Relaxed structures: amorphous Ti56Nb36Hf8 oxide

A learned potential made each cell by melting and quenching, and DFT then relaxed it at 0 K.

A cell of the glass, with its volume free (Hf2Nb12O70Ti18), relaxed in r2SCAN+rVV10:
102
Lattice="10.7336 0 0 0 10.7336 0 0 0 10.7336" pbc="T T T"
O 6.702 2.735 0.025
O 9.302 6.336 0.06
Ti 7.992 1.186 0.232
Nb 8.778 8.078 0.301
Nb 5.409 6.665 0.552
O 10.692 8.624 0.667
Nb 10.715 10.722 0.701
O 1.273 4.889 0.829
O 6.973 7.696 0.777
O 8.741 10.234 0.797
O 4.7 10.518 0.913
Hf 9.93 4.636 0.991
O 6.182 5.037 0.985
O 1.876 10.112 1.316
O 8.723 2.851 1.416
O 4.524 7.607 1.818
O 10.632 1.369 1.896
Nb 6.824 3.481 1.966
O 6.806 1.273 2.132
O 4.948 2.779 2.051
O 8.238 5.075 2.33
O 2.03 7.075 2.295
O 10.542 6.178 2.433
O 8.931 8.051 2.36
Ti 4.893 0.567 2.465
O 3.015 1.275 2.5
Ti 0.391 8.01 2.474
O 3.329 4.965 2.697
O 0.114 3.818 2.766
O 0.001 9.882 2.872
Ti 1.535 5.236 2.964
Ti 3.455 7.982 3.272
O 3.758 9.82 3.251
Nb 1.916 10.717 3.332
Nb 9.79 2.391 3.451
Ti 4.141 3.572 3.51
Nb 8.638 6.489 3.522
O 5.814 4.51 3.602
O 6.161 10.205 3.68
O 7.867 2.827 3.783
O 8.872 0.595 4.049
O 1.788 8.723 4.046
Ti 7.089 1.034 4.149
O 6.915 6.927 4.14
O 0.567 1.186 4.245
O 2.339 3.271 4.232
O 10.223 7.785 4.322
O 4.979 1.809 4.379
Ti 9.577 9.593 4.523
O 4.503 7.338 4.584
O 1.373 5.988 4.708
O 9.283 5.453 4.909
Ti 5.658 5.641 5.112
O 2.598 0.614 5.183
O 10.374 3.104 5.188
O 8.067 9.054 5.194
Hf 6.073 8.718 5.297
Nb 1.53 2.338 5.604
O 4.182 4.685 5.633
Ti 1.005 7.632 5.648
O 6.619 0.827 5.948
O 4.489 9.825 5.92
Nb 4.462 0.906 6.048
O 0.022 9.659 5.959
O 6.851 4.524 6.06
Ti 10.573 4.966 6.165
O 1.463 4.072 6.632
O 6.089 6.991 6.562
O 3.2 2.29 6.762
O 0.013 6.674 6.817
O 2.141 8.298 6.961
Ti 3.415 4.217 7.319
O 9.382 4.297 7.42
O 6.533 9.283 7.362
O 8.788 0.167 7.498
O 0.567 1.558 7.523
Ti 10.501 10.615 7.517
Nb 7.56 4.169 7.693
Ti 7 0.33 7.818
O 5.118 0.959 7.899
O 7.285 2.401 8.148
O 3.053 5.722 8.124
O 4.993 3.737 8.333
Nb 6.654 7.561 8.344
O 7.183 5.728 8.722
Ti 1.883 8.535 8.722
O 0.37 9.591 8.888
O 2.052 3.564 9.126
O 8.181 8.326 9.202
Ti 5.439 2.276 9.344
Ti 0.576 2.438 9.292
O 3.089 9.71 9.436
O 5.232 7.565 9.495
O 6.89 0.451 9.694
O 1.482 7.066 9.712
O 10.257 3.709 9.967
Nb 2.235 5.349 9.966
O 9.669 1.178 10.065
O 3.954 1.791 10.167
O 1.365 1.1 10.35
Ti 3.128 0.221 10.732
O 3.853 5.568 10.7

A cell of the glass, with its volume free (Hf3Nb10O67Ti18), relaxed in r2SCAN+rVV10:
98
Lattice="10.6905 0 0 0 10.6905 0 0 0 10.6905" pbc="T T T"
O 4.929 5.746 0.065
Ti 4.04 9.998 0.192
O 0.172 1.536 0.358
O 7.923 7.626 0.355
O 3.493 8.193 0.405
Ti 9.709 0.085 0.682
O 7.82 10.3 0.737
O 2.671 0.328 0.82
Ti 2.292 2.089 0.927
O 5.361 0.219 1.043
Hf 1.597 6.891 0.981
Ti 6.857 1.272 1.11
O 10.203 6.865 1.08
O 3.87 3.049 1.178
O 8.486 4.653 1.168
Hf 10.151 3.272 1.319
Ti 4.502 4.747 1.51
O 8.807 1.608 1.738
O 0.813 4.909 1.69
O 10.173 9.459 1.818
Nb 8.851 8.015 1.932
O 3.062 5.74 2.047
O 1.232 2.594 2.501
O 1.773 8.141 2.507
O 6.681 2.307 2.694
O 5.969 4.803 2.691
Ti 7.907 4.84 2.865
O 8.45 6.51 3.116
O 9.4 3.616 3.187
Nb 1.872 4.473 3.247
O 7.907 9.061 3.2
O 3.714 3.941 3.616
O 1.687 0.227 3.742
Ti 8.357 2.009 3.744
O 9.692 0.579 3.945
Ti 1.394 9.089 3.903
Nb 5.397 3.302 4.231
O 1.278 5.744 4.371
O 4.846 1.57 4.549
O 7.276 0.681 4.627
Nb 0.598 1.478 4.642
O 7.403 3.744 4.596
O 10.362 8.656 4.613
O 1.317 3.304 4.963
Nb 8.363 9.752 4.955
O 2.382 8.353 5.199
O 9.387 2.485 5.399
O 9.792 5.501 5.675
O 4.951 7.276 5.727
O 8.337 7.805 5.682
Ti 5.659 0.421 5.811
O 6.577 9.389 5.868
O 5.169 3.9 5.952
Ti 10.155 7.381 5.976
O 0.918 0.661 6.21
Ti 8.697 4.035 6.17
O 3.045 5.229 6.211
Ti 3.214 7.095 6.237
Ti 0.997 4.78 6.275
O 4.081 10.205 6.406
O 9.072 10.467 6.507
O 7.262 5.696 6.589
Nb 6.603 7.482 6.668
O 1.101 6.591 6.817
O 6.253 1.424 7.085
O 3.376 1.995 7.053
Ti 3.758 3.747 7.245
O 10.301 3.868 7.325
O 10.271 8.382 7.504
Nb 2.924 0.252 7.642
O 7.632 3.5 7.62
O 1.86 3.927 7.833
O 3.196 7.663 8.007
O 1.575 9.562 8.008
Hf 10.383 10.527 7.979
Ti 6.457 4.962 8.234
O 5.522 6.63 8.193
O 7.615 8.119 8.213
O 9.391 1.673 8.548
Ti 7.528 1.804 8.534
O 1.211 1.239 8.57
O 4.898 3.996 8.597
Nb 1.196 7.667 8.688
O 7.135 0.015 8.852
Nb 0.474 2.953 8.886
O 3.902 0.064 9.18
O 10.375 6.43 9.162
O 7.624 5.453 9.467
Ti 4.202 7.068 9.717
Nb 7.296 9.126 9.738
O 9.579 9.912 9.729
O 2.387 6.3 9.823
O 5.497 8.695 9.896
O 9.985 3.996 10.085
O 7.005 2.236 10.256
O 1.809 3.225 10.282
Ti 9.183 5.806 10.323
O 1.047 8.41 10.321

A cell of the glass, with its volume free (Hf3Nb10O67Ti18), relaxed in r2SCAN+rVV10:
98
Lattice="10.6098 0 0 0 10.6098 0 0 0 10.6098" pbc="T T T"
Hf 3.058 7.135 0.101
O 0.963 4.099 0.152
O 0.892 7.189 0.31
O 7.017 5.465 0.378
O 2.617 9.045 0.588
O 9.607 1.599 0.675
O 4.271 4.167 0.653
Hf 2.989 0.462 0.816
Ti 0.753 8.963 0.914
O 9.52 9.77 1.079
O 6.647 1.09 1.292
O 4.642 6.918 1.282
O 9.433 4.306 1.401
Ti 0.5 5.623 1.405
O 2.38 5.737 1.51
O 9.296 6.756 1.549
O 2.911 2.324 1.628
O 7.098 8.899 1.591
O 1.15 0.155 1.763
Ti 7.91 5.354 2.035
O 4.435 10.407 2.003
Nb 4.482 5.279 2.188
Nb 10.01 0.762 2.442
Nb 8.678 8.329 2.485
Ti 6.088 10.165 2.474
O 6.151 4.671 2.587
O 0.199 8.501 2.669
O 0.543 2.427 2.876
O 7.398 6.909 3.146
O 0.579 5.326 3.239
O 8.444 10.356 3.227
Ti 2.395 2.598 3.381
O 3.354 4.174 3.439
O 8.849 2.139 3.485
O 8.461 4.774 3.738
O 5.548 8.667 3.697
O 3.714 6.468 3.928
O 2.457 8.959 3.913
O 6.074 0.538 4.141
Hf 10.107 3.712 4.143
O 0.193 0.195 4.334
O 3.357 1.381 4.308
O 9.262 7.97 4.385
Ti 0.726 8.722 4.469
Ti 7.806 1.118 4.643
Ti 2.197 5.372 4.555
Nb 4.074 8.277 4.611
O 1.475 3.684 4.869
Nb 8.055 6.45 4.966
O 1.11 7.001 5.199
O 6.405 5.347 5.282
Nb 4.81 1.34 5.541
O 6.669 2.272 5.678
O 9.517 5.486 5.825
O 4.296 9.917 5.752
O 8.64 0.27 5.93
O 9.86 2.662 5.973
O 4.421 3.15 5.978
O 7.36 7.669 6.168
O 0.908 9.514 6.219
Nb 10.571 0.737 6.258
Ti 6.043 4.013 6.342
O 2.754 5.423 6.357
O 4.253 7.637 6.502
Ti 0.273 6.531 6.935
O 1.612 1.502 6.958
O 4.578 0.926 7.43
O 7.629 4.034 7.421
O 9.751 7.776 7.511
Ti 9.552 3.781 7.609
Ti 4.461 9.302 7.594
O 0.293 4.952 7.847
Nb 3.678 6.136 7.817
O 5.287 5.089 7.882
O 1.693 7.415 7.916
Ti 7.741 8.222 7.919
O 10.134 10.567 7.933
O 6.189 9.314 7.975
Ti 1.049 9.134 8.082
Ti 2.887 1.453 8.282
O 2.696 9.954 8.277
O 10.099 2.49 8.748
O 3.435 3.154 8.698
O 7.209 6.719 8.653
O 4.109 7.715 8.958
O 7.753 0.87 9.239
Nb 7.015 4.927 9.243
O 2.879 5.494 9.431
O 8.875 4.469 9.463
O 8.462 9.017 9.463
O 6.225 3.187 9.725
O 0.489 9.645 9.813
Ti 9.288 10.498 9.752
O 4.492 0.684 9.981
O 2.042 1.622 9.953
Nb 6.239 1.396 10.158
Ti 2.804 3.559 10.35
Ti 9.967 3.24 10.475

A cell of the glass, with its volume free (Hf2Nb12O70Ti18), relaxed in r2SCAN+rVV10:
102
Lattice="10.7864 0 0 0 10.7864 0 0 0 10.7864" pbc="T T T"
O 9.877 3.273 0.118
O 0.717 7.868 0.051
O 6.685 7.705 0.156
O 4.877 9.99 0.324
O 6.265 1.341 0.427
O 2.865 3.857 0.393
O 9.014 9.172 0.376
Hf 2.043 0.705 0.853
Nb 2.236 7.736 1.131
O 0.129 10.71 1.175
Nb 9.259 5.118 1.269
O 5.117 3.648 1.409
O 7.732 4.159 1.45
O 0.433 4.929 1.368
O 2.49 9.48 1.457
Ti 7.614 8.087 1.642
Ti 9.151 10.592 1.691
O 3.428 6.166 1.822
Ti 6.968 2.512 1.872
O 7.211 9.922 1.897
Ti 5.546 10.752 1.857
O 3.714 0.927 1.964
O 8.507 1.484 1.958
O 8.854 6.741 2.089
O 1.396 2.242 2.164
Nb 3.888 4.519 2.573
O 1.251 7.422 2.765
O 5.881 1.526 2.971
O 6.37 7.68 2.97
O 9.313 9.606 3.29
O 4.863 9.995 3.442
Ti 0.988 3.31 3.512
O 9.972 3.553 3.513
O 2.049 4.851 3.665
Ti 3.891 0.917 3.801
O 3.756 2.841 3.821
O 7.353 3.328 3.77
O 5.103 5.016 3.815
Ti 2.023 6.746 4.203
O 3.641 7.639 4.318
O 2.309 0.237 4.427
Nb 5.452 8.212 4.512
O 10.068 1 4.817
Hf 5.592 3.274 4.841
Nb 8.829 2.589 4.868
O 7.71 0.812 4.963
O 7.007 9.372 5.079
Nb 8.948 9.938 5.085
O 1.296 2.557 5.246
O 5.049 1.304 5.37
O 0.998 7.289 5.511
Nb 1.052 0.626 5.793
O 5.901 6.852 5.775
O 9.104 8.189 5.918
O 0.079 9.816 5.916
Ti 6.258 0.133 6.14
O 4.836 9.53 6.098
O 7.25 2.91 6.155
O 9.811 3.401 6.205
O 5.103 4.186 6.568
O 1.811 4.962 6.694
Ti 10.643 8.001 6.899
Ti 0.857 3.42 7.02
O 3.626 7.069 7.028
O 2.463 -0.001 7.09
O 8.126 10.484 7.122
Ti 5.183 5.961 7.195
Ti 3.404 9.078 7.259
O 0.393 1.435 7.549
O 5.974 1.124 7.828
O 0.042 6.469 7.803
O 1.755 8.264 7.839
O 2.477 2.752 7.878
Ti 6.686 3.081 7.859
O 6.943 5.09 8.03
Nb 1.99 6.309 8.005
Ti 2.172 1.181 8.635
O 5.667 7.247 8.612
O 8.146 7.887 8.635
O 10.247 9.143 8.558
O 8.203 2.716 8.721
O 0.113 3.789 8.713
O 3.849 5.237 8.747
O 4.228 9.612 8.692
Nb 8.366 9.837 8.824
O 5.413 2.895 9.349
Ti 9.841 2.283 9.39
Nb 7.342 6.384 9.367
O 6.621 9.995 9.435
O 9.385 0.472 9.742
Ti 5.374 0.755 9.703
O 1.567 5.655 9.772
O 1.533 10.424 9.828
O 3.56 1.147 9.959
Ti 5.082 8.478 9.985
O 1.141 2.036 10.163
Nb 4.568 4.298 10.217
O 8.9 5.776 10.337
Ti 0.067 9.478 10.295
O 5.995 5.392 10.507
O 3.633 7.606 10.496
Nb 1.046 4.037 10.574
